Relaxed point defects in BiGeSbO6 (P312)

Each is one defect in a periodic cell, named by the atoms that it adds and removes. Nearby atoms may have rearranged, and its site needn't be the most stable one. Unless it was free, the lattice is the bulk crystal's, which may come from another functional.

One interstitial Bi atom (Bi9Ge8O48Sb8, charge +2, atomic moments summing to 0.8 μB), loosely relaxed in r2SCAN:
73
Lattice="0 0 -10.0328 -5.1385 -8.9001 0 -10.2769 0 0" pbc="T T T"
Bi -10.338 -5.688 -10.029
Bi -7.439 -4.322 -10.021
Bi -2.84 -4.311 -10.032
O -6.147 -1.734 -8.663
O -6.084 -7.226 -8.603
O -3.522 -6.074 -8.588
O -5.708 -4.515 -8.636
O -3.498 -2.708 -8.594
O -8.295 -0.035 -8.647
O -8.645 -2.793 -8.542
O -0.981 -1.628 -8.539
O -3.268 -0.026 -8.534
O -11.05 -7.221 -8.425
O -8.697 -5.944 -8.269
O -11.016 -4.499 -8.229
Sb -12.807 -7.421 -7.51
Ge -5.12 -5.991 -7.527
Sb -5.126 -2.983 -7.495
Ge -7.71 -1.469 -7.538
Ge -2.551 -1.464 -7.481
Sb -7.702 -7.422 -7.442
Sb -10.262 -2.913 -7.376
Ge -10.243 -5.9 -7.062
O -4.201 -7.264 -6.483
O -4.511 -4.529 -6.465
O -6.785 -2.76 -6.476
O -6.987 -0.07 -6.497
O -6.641 -6.12 -6.404
O -1.665 -2.717 -6.363
O -4.126 -1.681 -6.429
O -9.242 -1.552 -6.417
O -1.923 -0.052 -6.398
O -11.894 -6.131 -6.282
O -9.309 -7.254 -6.238
O -9.597 -4.402 -6.193
Bi -5.149 -8.846 -5.014
Bi -7.597 -4.419 -5.007
Bi -2.675 -4.411 -5.024
Bi -5.13 -0.113 -5.012
O -11.252 -7.27 -3.81
O -10.959 -4.42 -3.814
O -8.661 -6.132 -3.735
O -8.608 -2.743 -3.653
O -6.088 -7.25 -3.558
O -3.628 -6.121 -3.637
O -5.76 -4.529 -3.582
O -3.491 -2.747 -3.563
O -6.148 -1.681 -3.588
O -1.014 -1.559 -3.596
O -8.368 -0.082 -3.638
O -3.267 -0.072 -3.535
Ge -10.314 -5.928 -2.962
Sb -12.862 -7.449 -2.612
Sb -10.285 -2.932 -2.635
Sb -7.744 -7.423 -2.508
Ge -5.156 -5.993 -2.516
Sb -5.142 -2.993 -2.537
Ge -7.729 -1.486 -2.542
Ge -2.557 -1.472 -2.49
O -11.852 -5.996 -1.768
O -9.539 -4.52 -1.766
O -9.51 -7.249 -1.611
O -4.202 -7.248 -1.454
O -1.64 -2.807 -1.489
O -9.284 -1.657 -1.468
O -7.016 -0.043 -1.501
O -6.751 -6.078 -1.435
O -4.567 -4.532 -1.418
O -6.769 -2.74 -1.428
O -4.126 -1.736 -1.365
O -1.97 -0.04 -1.379
Bi -5.136 -0.292 -0.008
Bi -10.273 -0.021 0

One interstitial Sb atom (Bi8Ge8O48Sb9, charge +5), loosely relaxed in r2SCAN:
73
Lattice="0 0 -10.0328 -5.1385 -8.9001 0 -10.2769 0 0" pbc="T T T"
Sb -10.275 -5.937 -10.03
Bi -7.294 -4.212 -10.028
Bi -2.98 -4.21 -10.03
Bi -5.136 -0.479 -10.03
Bi 0 -0.001 -10.03
O -11.072 -7.19 -8.697
O -6.043 -7.174 -8.658
O -8.787 -5.991 -8.695
O -10.965 -4.615 -8.706
O -1.039 -1.64 -8.652
O -8.325 -0.078 -8.659
O -3.508 -6.061 -8.588
O -5.585 -4.469 -8.618
O -8.641 -2.822 -8.598
O -3.622 -2.597 -8.624
O -6.216 -1.826 -8.613
O -3.262 -0.005 -8.597
Sb -12.867 -7.463 -7.568
Sb -7.654 -7.416 -7.566
Sb -10.305 -2.926 -7.57
Ge -5.093 -5.959 -7.523
Ge -7.756 -1.51 -7.522
Ge -2.573 -1.431 -7.525
Sb -5.14 -2.968 -7.378
Ge -10.274 -5.935 -7.217
O -6.726 -5.999 -6.555
O -1.731 -2.844 -6.574
O -6.971 -0.078 -6.554
O -4.221 -7.256 -6.475
O -9.311 -1.622 -6.47
O -1.89 -0.034 -6.469
O -9.259 -7.188 -6.428
O -11.865 -6.194 -6.425
O -4.459 -4.517 -6.393
O -9.705 -4.426 -6.427
O -6.827 -2.789 -6.398
O -4.139 -1.602 -6.394
Bi -5.138 -8.897 -5.016
Bi -7.672 -4.431 -5.015
Bi -2.607 -4.431 -5.016
Bi -5.139 -0.039 -5.016
O -11.295 -7.181 -3.601
O -6.056 -7.247 -3.559
O -8.682 -6.187 -3.6
O -5.82 -4.516 -3.634
O -10.846 -4.424 -3.611
O -3.454 -2.782 -3.639
O -6.134 -1.594 -3.63
O -0.964 -1.611 -3.555
O -8.386 -0.027 -3.56
O -3.543 -5.982 -3.455
O -8.554 -2.826 -3.475
O -3.308 -0.076 -3.473
Ge -10.276 -5.93 -2.813
Sb -5.136 -2.967 -2.652
Sb -7.685 -7.463 -2.461
Sb -12.895 -7.413 -2.459
Ge -5.186 -5.957 -2.502
Sb -10.247 -2.924 -2.466
Ge -2.524 -1.51 -2.509
Ge -7.706 -1.429 -2.506
O -4.239 -7.183 -1.377
O -6.767 -6.071 -1.431
O -4.699 -4.467 -1.405
O -1.642 -2.83 -1.444
O -6.662 -2.605 -1.415
O -4.058 -1.831 -1.412
O -9.233 -1.653 -1.371
O -1.95 -0.08 -1.37
O -7.015 -0.006 -1.43
O -9.482 -7.199 -1.329
O -11.765 -5.996 -1.324
O -9.591 -4.622 -1.337

One interstitial Sb atom (Bi8Ge8O48Sb9, charge +3), loosely relaxed in r2SCAN:
73
Lattice="0 0 -10.0328 -5.1385 -8.9001 0 -10.2769 0 0" pbc="T T T"
Sb -10.256 -5.952 -10.03
Bi -7.385 -4.271 -10.023
Bi -2.892 -4.262 -10.03
O -6.069 -7.19 -8.61
O -3.527 -6.059 -8.563
O -5.679 -4.476 -8.64
O -8.63 -2.804 -8.58
O -3.564 -2.667 -8.648
O -6.177 -1.729 -8.636
O -1.007 -1.652 -8.618
O -8.34 -0.039 -8.619
O -3.246 -0.014 -8.571
O -10.984 -4.572 -8.47
O -11.1 -7.24 -8.437
O -8.717 -5.98 -8.402
Sb -12.853 -7.431 -7.487
Sb -7.683 -7.417 -7.473
Ge -5.122 -5.958 -7.512
Sb -10.288 -2.955 -7.498
Sb -5.14 -2.961 -7.46
Ge -7.747 -1.476 -7.522
Ge -2.552 -1.453 -7.521
Ge -10.272 -5.938 -7.136
O -6.802 -2.752 -6.452
O -1.699 -2.789 -6.488
O -9.295 -1.619 -6.453
O -7.041 -0.076 -6.463
O -4.232 -7.238 -6.446
O -6.684 -6.059 -6.447
O -4.499 -4.502 -6.441
O -4.125 -1.634 -6.444
O -1.888 -0.055 -6.441
O -9.299 -7.246 -6.299
O -11.893 -6.128 -6.307
O -9.653 -4.429 -6.305
Bi -7.638 -4.405 -5.017
Bi -2.638 -4.412 -5.016
Bi -5.145 -0.082 -5.013
Bi -10.269 -0.003 -5.014
O -11.267 -7.227 -3.721
O -8.652 -6.121 -3.728
O -10.916 -4.435 -3.721
O -6.038 -7.237 -3.589
O -5.782 -4.512 -3.586
O -8.588 -2.771 -3.56
O -3.487 -2.752 -3.59
O -6.155 -1.634 -3.575
O -0.982 -1.615 -3.585
O -3.232 -0.081 -3.585
O -8.381 -0.045 -3.577
O -3.573 -6.04 -3.545
Ge -10.271 -5.934 -2.894
Sb -7.696 -7.438 -2.556
Sb -5.142 -2.97 -2.571
Sb -12.863 -7.417 -2.53
Ge -5.156 -5.965 -2.51
Sb -10.268 -2.952 -2.541
Ge -7.731 -1.453 -2.505
Ge -2.536 -1.483 -2.522
O -9.456 -7.264 -1.625
O -11.816 -6 -1.559
O -9.565 -4.57 -1.587
O -6.75 -6.078 -1.46
O -1.656 -2.815 -1.468
O -4.214 -7.204 -1.413
O -4.605 -4.481 -1.385
O -6.726 -2.687 -1.39
O -9.273 -1.659 -1.408
O -4.099 -1.744 -1.394
O -7.024 -0.025 -1.445
O -1.947 -0.049 -1.42
Bi -5.145 -8.897 0.001
Bi -5.13 -0.372 -0.002

One interstitial Sb atom (Bi8Ge8O48Sb9, charge +4, atomic moments summing to 0.9 μB), loosely relaxed in r2SCAN:
73
Lattice="0 0 -10.0328 -5.1385 -8.9001 0 -10.2769 0 0" pbc="T T T"
O -11.096 -7.212 -8.56
O -6.057 -7.185 -8.63
O -3.524 -6.056 -8.573
O -10.97 -4.586 -8.578
O -5.638 -4.472 -8.624
O -8.63 -2.812 -8.587
O -3.591 -2.638 -8.635
O -6.194 -1.774 -8.624
O -1.02 -1.646 -8.632
O -8.336 -0.057 -8.636
O -3.254 -0.017 -8.585
O -8.751 -6 -8.547
Sb -12.862 -7.442 -7.528
Sb -7.673 -7.422 -7.522
Ge -5.114 -5.958 -7.515
Sb -10.291 -2.943 -7.534
Ge -7.746 -1.49 -7.522
Ge -2.561 -1.448 -7.523
Sb -5.14 -2.963 -7.418
Ge -10.276 -5.938 -7.175
O -4.229 -7.246 -6.458
O -6.715 -6.03 -6.502
O -1.709 -2.82 -6.531
O -9.299 -1.621 -6.46
O -7.004 -0.07 -6.51
O -1.89 -0.047 -6.454
O -9.285 -7.223 -6.362
O -11.882 -6.154 -6.362
O -4.486 -4.51 -6.414
O -9.669 -4.432 -6.366
O -6.812 -2.764 -6.422
O -4.127 -1.622 -6.417
Bi -7.652 -4.415 -5.011
Bi -2.624 -4.419 -5.013
Bi -5.142 -0.066 -5.013
Bi -10.274 -0.002 -5.012
O -11.272 -7.211 -3.662
O -8.664 -6.148 -3.667
O -10.886 -4.433 -3.667
O -6.043 -7.24 -3.575
O -5.795 -4.515 -3.612
O -3.474 -2.76 -3.616
O -6.15 -1.62 -3.606
O -0.977 -1.615 -3.571
O -8.382 -0.038 -3.57
O -3.551 -6.012 -3.5
O -8.578 -2.802 -3.517
O -3.271 -0.07 -3.53
Ge -10.272 -5.933 -2.854
Sb -5.14 -2.968 -2.609
Sb -12.875 -7.418 -2.495
Sb -7.686 -7.446 -2.507
Ge -5.164 -5.959 -2.506
Sb -10.263 -2.94 -2.501
Ge -2.535 -1.492 -2.515
Ge -7.72 -1.446 -2.506
O -9.456 -7.224 -1.483
O -11.793 -6.007 -1.453
O -9.581 -4.586 -1.469
O -1.655 -2.82 -1.457
O -4.223 -7.195 -1.397
O -6.751 -6.072 -1.446
O -4.647 -4.473 -1.395
O -6.697 -2.649 -1.404
O -4.083 -1.78 -1.406
O -9.257 -1.653 -1.393
O -1.946 -0.062 -1.398
O -7.019 -0.021 -1.441
Bi -5.142 -8.898 -0.001
Sb -10.27 -5.94 -0.001
Bi -7.328 -4.234 0.001
Bi -2.945 -4.233 -0.001
Bi -5.135 -0.438 -0.003

One interstitial Sb atom (Bi8Ge8O48Sb9, charge +2, atomic moments summing to 0.7 μB), loosely relaxed in r2SCAN:
73
Lattice="0 0 -10.0328 -5.1385 -8.9001 0 -10.2769 0 0" pbc="T T T"
Sb -10.536 -5.74 -10.03
Bi -7.475 -4.36 -10.008
O -6.084 -7.189 -8.622
O -3.537 -6.059 -8.581
O -5.716 -4.473 -8.647
O -3.48 -2.681 -8.576
O -6.125 -1.681 -8.647
O -8.32 -0.025 -8.629
O -3.245 -0.02 -8.557
O -11.103 -7.194 -8.458
O -8.613 -2.788 -8.538
O -0.96 -1.623 -8.54
O -8.719 -5.944 -8.343
O -10.957 -4.507 -8.273
Sb -12.835 -7.405 -7.495
Sb -7.705 -7.401 -7.478
Ge -5.13 -5.958 -7.531
Sb -5.115 -2.953 -7.494
Ge -7.695 -1.452 -7.537
Ge -2.531 -1.448 -7.478
Sb -10.239 -2.911 -7.39
Ge -10.238 -5.89 -7.096
O -4.228 -7.244 -6.472
O -4.503 -4.507 -6.469
O -6.765 -2.73 -6.464
O -6.995 -0.046 -6.487
O -6.668 -6.08 -6.436
O -1.643 -2.715 -6.372
O -4.106 -1.659 -6.42
O -9.223 -1.564 -6.408
O -1.906 -0.023 -6.42
O -9.317 -7.256 -6.283
O -11.887 -6.107 -6.298
O -9.598 -4.405 -6.201
Bi -5.154 -8.872 -5.013
Bi -7.595 -4.405 -5.009
Bi -2.658 -4.409 -5.017
Bi -5.131 -0.117 -5.016
O -11.257 -7.277 -3.813
O -8.657 -6.107 -3.733
O -10.948 -4.446 -3.749
O -6.083 -7.249 -3.587
O -3.611 -6.136 -3.646
O -5.752 -4.532 -3.605
O -8.602 -2.802 -3.577
O -3.488 -2.753 -3.567
O -6.154 -1.69 -3.572
O -0.991 -1.591 -3.575
O -8.376 -0.124 -3.627
O -3.24 -0.079 -3.572
Ge -10.302 -5.969 -2.929
Sb -12.867 -7.481 -2.622
Sb -10.287 -2.962 -2.569
Sb -7.734 -7.426 -2.53
Ge -5.151 -5.998 -2.538
Sb -5.14 -3.006 -2.538
Ge -7.725 -1.514 -2.505
Ge -2.554 -1.476 -2.503
O -11.848 -6.054 -1.736
O -9.499 -7.256 -1.645
O -9.595 -4.561 -1.623
O -4.21 -7.268 -1.476
O -6.745 -6.084 -1.454
O -4.555 -4.553 -1.45
O -1.657 -2.8 -1.467
O -7.019 -0.058 -1.49
O -6.756 -2.771 -1.398
O -9.28 -1.674 -1.425
O -4.128 -1.728 -1.382
O -1.972 -0.04 -1.395
Bi -2.855 -4.281 -0.001
Bi -5.1 -0.255 -0.022
Bi -10.275 -0.009 0

One interstitial Ge atom (Bi8Ge9O48Sb8, charge +4), loosely relaxed in r2SCAN:
73
Lattice="0 0 -10.0328 -5.1385 -8.9001 0 -10.2769 0 0" pbc="T T T"
Ge -10.275 -5.936 -10.03
Bi -7.376 -4.258 -10.03
Bi -2.9 -4.257 -10.031
Bi -10.277 -0.001 -10.03
O -11.082 -7.145 -8.756
O -8.819 -6.022 -8.755
O -10.919 -4.63 -8.76
O -6.056 -7.178 -8.663
O -1.029 -1.65 -8.656
O -8.32 -0.065 -8.664
O -3.539 -6.054 -8.602
O -5.648 -4.471 -8.601
O -8.619 -2.798 -8.611
O -3.587 -2.653 -8.604
O -6.186 -1.771 -8.594
O -3.252 -0.037 -8.611
Sb -12.856 -7.437 -7.593
Sb -7.683 -7.419 -7.593
Sb -10.288 -2.948 -7.594
Ge -5.113 -5.957 -7.522
Ge -7.742 -1.494 -7.52
Ge -2.566 -1.451 -7.523
Sb -5.14 -2.969 -7.394
Ge -10.276 -5.933 -7.336
O -6.745 -6.021 -6.551
O -1.701 -2.848 -6.566
O -4.22 -7.257 -6.49
O -9.294 -7.195 -6.474
O -11.856 -6.161 -6.468
O -9.682 -4.451 -6.469
O -9.31 -1.623 -6.483
O -6.979 -0.05 -6.549
O -1.894 -0.032 -6.482
O -4.465 -4.52 -6.395
O -6.825 -2.783 -6.401
O -4.134 -1.607 -6.396
Bi -5.14 -8.897 -5.015
Bi -7.687 -4.44 -5.013
Bi -2.592 -4.439 -5.015
Bi -5.138 -0.022 -5.016
O -11.263 -7.189 -3.559
O -8.694 -6.153 -3.553
O -10.869 -4.451 -3.564
O -5.813 -4.518 -3.633
O -3.456 -2.774 -3.636
O -6.14 -1.599 -3.629
O -6.06 -7.245 -3.544
O -3.524 -6.005 -3.463
O -8.584 -2.832 -3.481
O -0.963 -1.614 -3.54
O -8.384 -0.026 -3.547
O -3.298 -0.047 -3.477
Ge -10.278 -5.931 -2.692
Sb -5.137 -2.966 -2.636
Ge -5.165 -5.954 -2.504
Ge -2.537 -1.493 -2.51
Ge -7.714 -1.449 -2.51
Sb -12.868 -7.417 -2.434
Sb -7.696 -7.436 -2.434
Sb -10.264 -2.947 -2.438
O -4.225 -7.186 -1.372
O -6.734 -6.064 -1.417
O -4.634 -4.468 -1.424
O -1.664 -2.807 -1.429
O -6.696 -2.659 -1.435
O -4.089 -1.775 -1.431
O -9.241 -1.661 -1.367
O -1.953 -0.067 -1.365
O -7.025 -0.037 -1.418
O -9.473 -7.153 -1.272
O -11.729 -6.028 -1.268
O -9.633 -4.633 -1.274
Bi -5.138 -0.385 0.001

One interstitial Ge atom (Bi8Ge9O48Sb8, charge +2), loosely relaxed in r2SCAN:
73
Lattice="0 0 -10.0328 -5.1385 -8.9001 0 -10.2769 0 0" pbc="T T T"
Ge -10.272 -5.938 -10.028
Bi -7.477 -4.324 -10.025
O -6.067 -7.198 -8.609
O -3.54 -6.062 -8.571
O -5.723 -4.483 -8.634
O -8.626 -2.792 -8.585
O -3.534 -2.707 -8.638
O -6.158 -1.688 -8.629
O -1.001 -1.648 -8.612
O -8.343 -0.038 -8.615
O -3.238 -0.027 -8.579
O -11.113 -7.239 -8.459
O -10.977 -4.558 -8.48
O -8.711 -5.994 -8.433
Sb -12.845 -7.424 -7.495
Sb -7.693 -7.415 -7.485
Ge -5.129 -5.953 -7.516
Sb -10.283 -2.963 -7.502
Sb -5.14 -2.962 -7.488
Ge -7.735 -1.474 -7.524
Ge -2.553 -1.464 -7.522
Ge -10.273 -5.935 -7.22
O -4.23 -7.237 -6.451
O -4.498 -4.499 -6.451
O -6.798 -2.758 -6.46
O -1.685 -2.778 -6.47
O -9.29 -1.621 -6.454
O -4.128 -1.637 -6.453
O -7.049 -0.071 -6.452
O -6.685 -6.07 -6.441
O -1.894 -0.052 -6.446
O -9.316 -7.243 -6.325
O -11.883 -6.115 -6.328
O -9.642 -4.445 -6.326
Bi -7.654 -4.417 -5.015
Bi -2.623 -4.42 -5.015
Bi -5.142 -0.064 -5.012
Bi -10.272 -0.002 -5.013
O -11.247 -7.229 -3.7
O -8.664 -6.108 -3.699
O -10.923 -4.452 -3.699
O -6.043 -7.232 -3.586
O -3.575 -6.055 -3.562
O -5.781 -4.506 -3.578
O -8.599 -2.765 -3.573
O -3.49 -2.755 -3.579
O -6.15 -1.635 -3.568
O -0.985 -1.619 -3.58
O -3.222 -0.074 -3.592
O -8.378 -0.047 -3.577
Ge -10.275 -5.936 -2.806
Sb -12.854 -7.417 -2.528
Sb -7.702 -7.431 -2.544
Ge -5.148 -5.958 -2.509
Sb -10.271 -2.963 -2.534
Sb -5.142 -2.967 -2.542
Ge -7.729 -1.464 -2.504
Ge -2.546 -1.479 -2.516
O -9.44 -7.262 -1.594
O -11.824 -6.013 -1.551
O -9.572 -4.557 -1.565
O -6.735 -6.079 -1.452
O -1.66 -2.803 -1.46
O -4.214 -7.211 -1.42
O -4.559 -4.486 -1.393
O -6.754 -2.724 -1.399
O -9.278 -1.655 -1.414
O -4.117 -1.7 -1.399
O -7.035 -0.035 -1.441
O -1.937 -0.046 -1.421
Bi -5.142 -8.898 0
Bi -2.807 -4.313 0.001
Bi -5.132 -0.263 -0.007

One interstitial Ge atom (Bi8Ge9O48Sb8, charge +3, atomic moments summing to 0.9 μB), loosely relaxed in r2SCAN:
73
Lattice="0 0 -10.0328 -5.1385 -8.9001 0 -10.2769 0 0" pbc="T T T"
Ge -10.275 -5.936 -10.032
Bi -7.403 -4.272 -10.03
Bi -2.874 -4.274 -10.031
O -11.104 -7.192 -8.613
O -6.054 -7.192 -8.637
O -3.534 -6.06 -8.585
O -8.76 -6.014 -8.608
O -10.948 -4.584 -8.616
O -5.675 -4.481 -8.611
O -8.626 -2.798 -8.594
O -3.567 -2.673 -8.618
O -6.18 -1.748 -8.608
O -1.021 -1.643 -8.633
O -8.332 -0.059 -8.639
O -3.253 -0.03 -8.598
Sb -7.687 -7.413 -7.551
Sb -12.846 -7.438 -7.549
Ge -5.114 -5.958 -7.517
Sb -10.293 -2.951 -7.55
Ge -7.74 -1.49 -7.517
Ge -2.567 -1.452 -7.522
Sb -5.139 -2.968 -7.431
Ge -10.276 -5.931 -7.278
O -4.22 -7.251 -6.47
O -6.713 -6.043 -6.502
O -1.7 -2.809 -6.518
O -9.303 -1.621 -6.466
O -7.005 -0.066 -6.503
O -1.9 -0.037 -6.466
O -9.299 -7.207 -6.404
O -11.866 -6.147 -6.397
O -4.473 -4.512 -6.417
O -9.668 -4.445 -6.398
O -6.816 -2.78 -6.423
O -4.137 -1.617 -6.419
Bi -5.142 -8.898 -5.013
Bi -7.678 -4.437 -5.012
Bi -2.601 -4.432 -5.014
Bi -5.136 -0.032 -5.016
O -11.261 -7.206 -3.63
O -6.057 -7.237 -3.562
O -8.685 -6.145 -3.625
O -10.885 -4.45 -3.634
O -5.806 -4.509 -3.61
O -3.467 -2.771 -3.612
O -6.138 -1.607 -3.606
O -0.969 -1.62 -3.56
O -8.385 -0.033 -3.565
O -3.556 -6.024 -3.512
O -8.582 -2.802 -3.525
O -3.261 -0.065 -3.528
Ge -10.279 -5.935 -2.751
Sb -5.138 -2.965 -2.598
Sb -12.869 -7.412 -2.48
Sb -7.701 -7.438 -2.477
Ge -5.165 -5.952 -2.506
Sb -10.258 -2.955 -2.481
Ge -7.717 -1.451 -2.511
Ge -2.535 -1.492 -2.512
O -9.449 -7.207 -1.42
O -4.226 -7.195 -1.396
O -6.74 -6.067 -1.432
O -11.783 -6.026 -1.414
O -9.602 -4.588 -1.417
O -4.607 -4.474 -1.411
O -1.657 -2.809 -1.444
O -6.715 -2.674 -1.42
O -9.254 -1.655 -1.392
O -4.095 -1.745 -1.419
O -1.938 -0.062 -1.39
O -7.029 -0.03 -1.434
Bi -5.141 -0.354 -0.001
Bi -10.275 -0.002 0.001

O in place of one Bi atom (Bi7Ge8O49Sb8, charge +1), relaxed in r2SCAN:
72
Lattice="0 0 -10.0328 -5.1385 -8.9001 0 -10.2769 0 0" pbc="T T T"
Bi -10.335 -8.894 -10.002
Bi -2.613 -4.501 -9.984
Bi -7.706 -4.447 -9.97
O -11.203 -7.226 -8.611
O -6.081 -7.153 -8.563
O -8.716 -6.051 -8.605
O -10.958 -4.506 -8.61
O -5.814 -4.476 -8.576
O -8.585 -2.837 -8.569
O -3.472 -2.793 -8.613
O -6.1 -1.618 -8.609
O -8.306 -0.084 -8.563
O -3.248 -0.045 -8.621
O -3.561 -6.03 -8.541
O -1.004 -1.643 -8.542
Sb -12.882 -7.452 -7.551
Ge -2.558 -1.468 -7.552
Sb -7.697 -7.412 -7.549
Ge -5.177 -5.953 -7.52
Ge -10.29 -5.933 -7.549
Sb -10.285 -2.962 -7.543
Sb -5.112 -2.958 -7.534
Ge -7.701 -1.48 -7.55
O -9.394 -7.243 -6.499
O -11.87 -6.103 -6.463
O -9.648 -4.505 -6.456
O -6.766 -2.748 -6.466
O -4.139 -1.611 -6.475
O -4.233 -7.229 -6.42
O -6.764 -6.038 -6.389
O -4.481 -4.503 -6.434
O -1.685 -2.818 -6.435
O -9.25 -1.669 -6.426
O -6.995 -0.033 -6.391
O -1.952 -0.041 -6.422
Bi -10.338 -8.882 -5.103
Bi -12.846 -4.514 -5.103
Bi -7.712 -4.397 -5.113
Bi -10.265 -0.019 -5.093
O -8.744 -6.039 -3.671
O -3.595 -2.843 -3.704
O -11.198 -7.217 -3.606
O -6.008 -7.224 -3.569
O -3.52 -5.992 -3.599
O -10.981 -4.497 -3.583
O -5.871 -4.529 -3.56
O -1.021 -1.651 -3.577
O -6.176 -1.625 -3.614
O -8.394 -0.007 -3.59
O -8.655 -2.718 -3.534
O -3.042 -0.058 -3.333
Ge -2.645 -1.704 -2.653
Sb -7.7 -7.248 -2.597
Sb -12.845 -7.394 -2.506
Ge -10.299 -5.936 -2.522
Ge -5.098 -5.911 -2.487
Sb -10.301 -2.982 -2.505
Sb -5.236 -2.973 -2.52
Ge -7.722 -1.421 -2.523
O -9.304 -7.214 -1.464
O -4.167 -7.12 -1.452
O -9.605 -4.499 -1.459
O -1.704 -2.768 -1.455
O -4.137 -1.647 -1.504
O -7.032 -0.035 -1.46
O -11.802 -6.102 -1.419
O -6.69 -6.111 -1.401
O -4.527 -4.447 -1.423
O -6.856 -2.727 -1.423
O -9.342 -1.606 -1.412
O -1.17 -0.105 -0.91
O -10.332 -0.311 -0.489

O in place of one Bi atom (Bi7Ge8O49Sb8, charge -1), loosely relaxed in r2SCAN:
72
Lattice="0 0 -10.0328 -5.1385 -8.9001 0 -10.2769 0 0" pbc="T T T"
Bi -12.796 -4.379 -9.99
Bi -7.745 -4.375 -10.02
Bi -5.129 -0.035 -9.983
O -11.129 -7.239 -8.612
O -5.98 -7.206 -8.588
O -8.648 -6.067 -8.61
O -3.497 -6.022 -8.587
O -10.892 -4.52 -8.604
O -5.814 -4.502 -8.595
O -3.522 -2.801 -8.589
O -1.078 -1.735 -8.559
O -6.126 -1.642 -8.568
O -8.28 -0.052 -8.566
O -3.254 -0.067 -8.585
O -8.604 -2.786 -8.52
Sb -12.812 -7.435 -7.552
Sb -7.638 -7.445 -7.577
Ge -10.224 -5.948 -7.542
Ge -5.099 -5.946 -7.544
Sb -5.17 -2.986 -7.505
Sb -10.293 -2.949 -7.519
Ge -2.575 -1.515 -7.533
Ge -7.724 -1.443 -7.51
O -9.302 -7.228 -6.483
O -11.795 -6.091 -6.476
O -6.667 -6.127 -6.45
O -4.159 -7.192 -6.436
O -9.609 -4.49 -6.447
O -4.478 -4.499 -6.448
O -1.689 -2.872 -6.373
O -6.82 -2.774 -6.421
O -9.308 -1.613 -6.405
O -4.146 -1.649 -6.445
O -1.912 -0.088 -6.445
O -7.003 -0.04 -6.383
Bi -5.151 -8.89 -5.062
Bi -12.806 -4.463 -5.061
Bi -5.112 -0.002 -5.069
Bi -7.735 -4.473 -5.049
O -5.742 -4.436 -3.655
O -11.24 -7.219 -3.612
O -6.11 -7.177 -3.568
O -8.769 -6.113 -3.591
O -10.947 -4.499 -3.591
O -8.571 -2.869 -3.638
O -3.422 -2.761 -3.625
O -11.202 -1.62 -3.6
O -6.103 -1.606 -3.578
O -3.205 -0.063 -3.597
O -8.403 -0.119 -3.541
O -3.66 -6.231 -3.39
Sb -12.811 -7.529 -2.497
Sb -7.756 -7.419 -2.495
Ge -10.324 -5.952 -2.512
Ge -5.27 -5.844 -2.543
Sb -10.233 -2.977 -2.504
Sb -5.065 -2.939 -2.535
Ge -7.695 -1.566 -2.49
Ge -2.496 -1.474 -2.53
O -6.83 -5.953 -1.501
O -1.645 -2.802 -1.492
O -1.904 -0.023 -1.457
O -9.432 -7.274 -1.447
O -11.916 -6.145 -1.413
O -9.681 -4.562 -1.422
O -4.481 -4.516 -1.447
O -6.703 -2.804 -1.448
O -9.166 -1.797 -1.422
O -4.066 -1.644 -1.44
O -7.021 -0.107 -1.421
O -4.517 -7.325 -1.272
O -5.356 -7.985 -0.553

O in place of one Bi atom (Bi7Ge8O49Sb8, charge -3), loosely relaxed in r2SCAN:
72
Lattice="0 0 -10.0328 -5.1385 -8.9001 0 -10.2769 0 0" pbc="T T T"
Bi -2.535 -4.369 -10.01
O -0.573 -0.8 -9.371
O -1.18 -1.905 -8.69
O -11.142 -7.249 -8.603
O -6.045 -7.067 -8.638
O -8.68 -6.079 -8.597
O -10.912 -4.569 -8.568
O -5.822 -4.444 -8.573
O -8.596 -2.825 -8.55
O -6.123 -1.617 -8.57
O -8.258 -0.031 -8.634
O -3.496 -5.959 -8.539
O -3.561 -2.782 -8.539
O -3.295 -0.075 -8.539
Sb -12.848 -7.432 -7.575
Sb -7.612 -7.444 -7.597
Ge -7.748 -1.43 -7.565
Ge -10.236 -5.991 -7.513
Ge -5.138 -5.917 -7.542
Sb -10.265 -3.009 -7.498
Sb -5.192 -2.952 -7.461
Ge -2.625 -1.501 -7.47
O -9.285 -7.254 -6.468
O -4.203 -7.194 -6.461
O -9.327 -1.595 -6.472
O -1.836 -0.086 -6.494
O -11.803 -6.15 -6.436
O -6.704 -6.107 -6.409
O -9.608 -4.53 -6.412
O -4.526 -4.483 -6.399
O -1.688 -2.821 -6.429
O -6.852 -2.747 -6.426
O -4.175 -1.619 -6.378
O -7.068 -0.039 -6.412
Bi -15.378 -8.85 -5.003
Bi -10.323 -8.834 -5.002
Bi -12.837 -4.503 -4.987
Bi -7.682 -4.495 -4.992
O -8.598 -2.805 -3.651
O -3.269 -0.031 -3.664
O -11.236 -7.168 -3.557
O -6.078 -7.191 -3.608
O -8.728 -6.079 -3.572
O -3.563 -6.089 -3.611
O -10.922 -4.46 -3.577
O -5.755 -4.509 -3.591
O -3.457 -2.768 -3.618
O -6.111 -1.642 -3.601
O -0.97 -1.594 -3.618
O -8.318 -0.042 -3.61
Sb -7.717 -7.432 -2.5
Ge -5.129 -5.961 -2.472
Ge -10.305 -5.903 -2.487
Sb -5.103 -2.978 -2.531
Sb -10.242 -2.904 -2.493
Ge -7.694 -1.496 -2.518
Ge -2.548 -1.44 -2.527
Sb -12.89 -7.421 -2.446
O -6.756 -6.014 -1.484
O -6.749 -2.802 -1.458
O -1.679 -2.802 -1.52
O -9.181 -1.672 -1.474
O -4.139 -1.647 -1.457
O -6.959 -0.054 -1.481
O -2.006 -0.04 -1.477
O -9.401 -7.206 -1.438
O -4.234 -7.187 -1.439
O -11.87 -6.044 -1.406
O -9.629 -4.485 -1.424
O -4.448 -4.486 -1.433
Bi -7.694 -4.448 -0.005
Bi -5.128 -0.018 -0.003
